Relaxed structures from a DFT study of CF2 adsorbed on Ge(100)-(2×1), with one Cl on each dimer atom

They can include metastable forms and reference structures, such as a clean host or a free molecule. Learned potentials proposed many of the starting structures, and made any amorphous part.

A slab (CCl8F2Ge56H16), relaxed in r2SCAN+rVV10 with the first 32 atoms held:
83
Lattice="11.3135 0 0 0 11.3135 0 0 0 28" pbc="T T F"
H 3.676 0.848 5.005
H 9.331 0.846 5
H 4.809 1.98 5.005
H 10.467 1.982 5
H 0.846 3.675 5
H 6.505 3.676 5.005
H 1.982 4.811 5
H 7.637 4.809 5.005
H 3.675 6.503 5
H 9.333 6.505 5.005
H 4.811 7.639 5
H 10.465 7.637 5.005
H 0.848 9.333 5.005
H 6.503 9.331 5
H 1.98 10.465 5.005
H 7.639 10.467 5
Ge 2.828 0 5.937
Ge 8.485 0 5.937
Ge 0 2.828 5.937
Ge 5.657 2.828 5.937
Ge 2.828 5.657 5.937
Ge 8.485 5.657 5.937
Ge 0 8.485 5.937
Ge 5.657 8.485 5.937
Ge 1.414 1.414 7.351
Ge 7.071 1.414 7.351
Ge 4.243 4.243 7.351
Ge 9.899 4.243 7.351
Ge 1.414 7.071 7.351
Ge 7.071 7.071 7.351
Ge 4.243 9.899 7.351
Ge 9.899 9.899 7.351
Ge 8.524 2.787 8.749
Ge 11.293 0.016 8.753
Ge 2.826 2.843 8.753
Ge 0.004 5.644 8.769
Ge 5.629 5.682 8.752
Ge 2.832 8.479 8.754
Ge 8.466 8.501 8.756
Ge 5.67 11.312 8.772
Ge 7.076 4.222 10.046
Ge 4.254 1.444 10.142
Ge 9.866 7.064 10.13
Ge 1.399 9.906 10.106
Ge 1.426 4.234 10.21
Ge 4.228 7.088 10.223
Ge 7.083 9.908 10.228
Ge 9.915 1.397 10.253
Ge 2.819 0.012 11.479
Ge 5.723 2.862 11.511
Ge 8.451 5.583 11.477
Ge 11.289 8.489 11.486
Ge 0.052 2.809 11.669
Ge 2.82 5.651 11.656
Ge 5.661 8.5 11.654
Ge 8.494 11.297 11.71
Ge 7.064 1.487 13.045
Ge 9.867 4.24 12.961
Ge 4.409 4.316 12.987
Ge 6.996 6.892 12.957
Ge 1.355 7.126 12.983
Ge 4.198 9.978 12.981
Ge 1.524 1.381 13.055
Ge 9.927 9.8 13.065
C 5.489 5.83 13.947
Ge 10.783 6.14 14.194
F 4.532 6.797 14.199
Ge 2.341 8.983 14.224
Ge 5.165 0.524 14.259
Ge 3.438 2.399 14.295
Ge 8.913 7.849 14.252
Ge 0.562 10.75 14.29
Ge 8.177 3.221 14.383
F 5.898 5.425 15.179
Cl 9.41 2.071 15.959
Cl 11.285 5.598 16.23
Cl 5.686 11.092 16.211
Cl 2.78 2.874 16.289
Cl 8.431 8.262 16.316
Cl 2.807 8.463 16.259
Cl 0.243 10.99 16.41
Ge 8.037 4.104 16.769
Cl 6.24 3.029 17.39

A slab (CCl8F2Ge56H16), relaxed in r2SCAN+rVV10 with the first 32 atoms held:
83
Lattice="11.3135 0 0 0 11.3135 0 0 0 28" pbc="T T F"
H 3.676 0.848 5.005
H 9.331 0.846 5
H 4.809 1.98 5.005
H 10.467 1.982 5
H 0.846 3.675 5
H 6.505 3.676 5.005
H 1.982 4.811 5
H 7.637 4.809 5.005
H 3.675 6.503 5
H 9.333 6.505 5.005
H 4.811 7.639 5
H 10.465 7.637 5.005
H 0.848 9.333 5.005
H 6.503 9.331 5
H 1.98 10.465 5.005
H 7.639 10.467 5
Ge 2.828 0 5.937
Ge 8.485 0 5.937
Ge 0 2.828 5.937
Ge 5.657 2.828 5.937
Ge 2.828 5.657 5.937
Ge 8.485 5.657 5.937
Ge 0 8.485 5.937
Ge 5.657 8.485 5.937
Ge 1.414 1.414 7.351
Ge 7.071 1.414 7.351
Ge 4.243 4.243 7.351
Ge 9.899 4.243 7.351
Ge 1.414 7.071 7.351
Ge 7.071 7.071 7.351
Ge 4.243 9.899 7.351
Ge 9.899 9.899 7.351
Ge 11.293 0.023 8.756
Ge 2.806 2.848 8.757
Ge 8.505 2.81 8.758
Ge 0.018 5.637 8.758
Ge 5.639 5.677 8.758
Ge 2.851 8.465 8.757
Ge 8.465 8.503 8.758
Ge 5.677 11.291 8.757
Ge 4.239 1.41 10.085
Ge 7.073 4.245 10.095
Ge 9.897 7.069 10.095
Ge 1.418 9.904 10.085
Ge 9.899 1.417 10.245
Ge 1.411 4.243 10.245
Ge 4.246 7.07 10.245
Ge 7.071 9.897 10.246
Ge 2.828 0 11.467
Ge 5.652 2.824 11.452
Ge 8.485 5.657 11.478
Ge 0.005 8.49 11.452
Ge 8.485 0 11.697
Ge 11.307 2.835 11.706
Ge 2.828 5.657 11.696
Ge 5.663 8.479 11.706
Ge 1.475 1.354 13.008
Ge 7.003 1.485 12.995
Ge 4.313 4.174 12.995
Ge 9.828 4.313 13.03
Ge 7.142 7.001 13.03
Ge 1.344 7.139 12.995
Ge 9.967 9.829 12.995
Ge 4.182 9.96 13.008
Ge 5.133 0.525 14.252
Ge 3.353 2.305 14.253
Ge 7.962 3.333 14.284
Ge 6.161 5.135 14.283
Ge 10.809 6.179 14.283
Ge 9.008 7.981 14.284
Ge 2.303 9.008 14.253
Ge 0.523 10.789 14.252
Cl 8.581 2.55 16.195
Cl 0.283 5.561 16.192
Cl 5.374 5.753 16.192
Cl 8.389 8.764 16.194
Cl 5.615 0.032 16.29
Cl 2.86 2.786 16.291
Cl 2.797 8.529 16.291
Cl 0.042 11.282 16.29
C 8.486 5.658 17.364
F 7.75 4.939 18.161
F 9.221 6.378 18.16

A slab (Cl8Ge56H16), relaxed in r2SCAN+rVV10 with the first 32 atoms held:
80
Lattice="11.3135 0 0 0 11.3135 0 0 0 28" pbc="T T F"
H 3.676 0.848 5.005
H 9.331 0.846 5
H 4.809 1.98 5.005
H 10.467 1.982 5
H 0.846 3.675 5
H 6.505 3.676 5.005
H 1.982 4.811 5
H 7.637 4.809 5.005
H 3.675 6.503 5
H 9.333 6.505 5.005
H 4.811 7.639 5
H 10.465 7.637 5.005
H 0.848 9.333 5.005
H 6.503 9.331 5
H 1.98 10.465 5.005
H 7.639 10.467 5
Ge 2.828 0 5.937
Ge 8.485 0 5.937
Ge 0 2.828 5.937
Ge 5.657 2.828 5.937
Ge 2.828 5.657 5.937
Ge 8.485 5.657 5.937
Ge 0 8.485 5.937
Ge 5.657 8.485 5.937
Ge 1.414 1.414 7.351
Ge 7.071 1.414 7.351
Ge 4.243 4.243 7.351
Ge 9.899 4.243 7.351
Ge 1.414 7.071 7.351
Ge 7.071 7.071 7.351
Ge 4.243 9.899 7.351
Ge 9.899 9.899 7.351
Ge 8.521 2.789 8.743
Ge 2.828 8.483 8.748
Ge 11.292 0.017 8.753
Ge 2.826 2.845 8.752
Ge 0.013 5.641 8.776
Ge 5.63 5.683 8.757
Ge 8.463 8.502 8.76
Ge 5.675 11.302 8.78
Ge 7.08 4.217 10.044
Ge 4.255 1.446 10.13
Ge 9.862 7.061 10.124
Ge 1.397 9.907 10.105
Ge 9.911 1.397 10.242
Ge 1.452 4.239 10.23
Ge 4.217 7.102 10.217
Ge 7.079 9.886 10.257
Ge 2.831 0.011 11.472
Ge 5.685 2.897 11.51
Ge 8.426 5.603 11.484
Ge 11.279 8.489 11.481
Ge 0.053 2.808 11.655
Ge 2.864 5.664 11.695
Ge 5.655 8.451 11.7
Ge 8.488 11.305 11.713
Ge 9.874 4.243 12.94
Ge 1.547 1.407 13.024
Ge 7.043 1.508 13.024
Ge 6.825 6.692 13.021
Ge 1.347 7.13 12.986
Ge 4.205 9.986 12.997
Ge 4.589 4.487 13.055
Ge 9.89 9.775 13.056
Ge 10.764 6.136 14.192
Ge 8.822 7.777 14.23
Ge 2.332 8.995 14.223
Ge 5.163 0.562 14.27
Ge 3.482 2.485 14.271
Ge 8.107 3.303 14.314
Ge 0.544 10.771 14.283
Cl 9.143 2.263 16.115
Cl 2.621 2.8 16.224
Cl 11.248 5.602 16.235
Cl 2.866 8.414 16.23
Cl 8.452 8.292 16.299
Cl 5.694 11.212 16.25
Cl 0.168 11.098 16.378
Ge 7.807 4.387 16.592
Cl 5.857 3.472 17.025
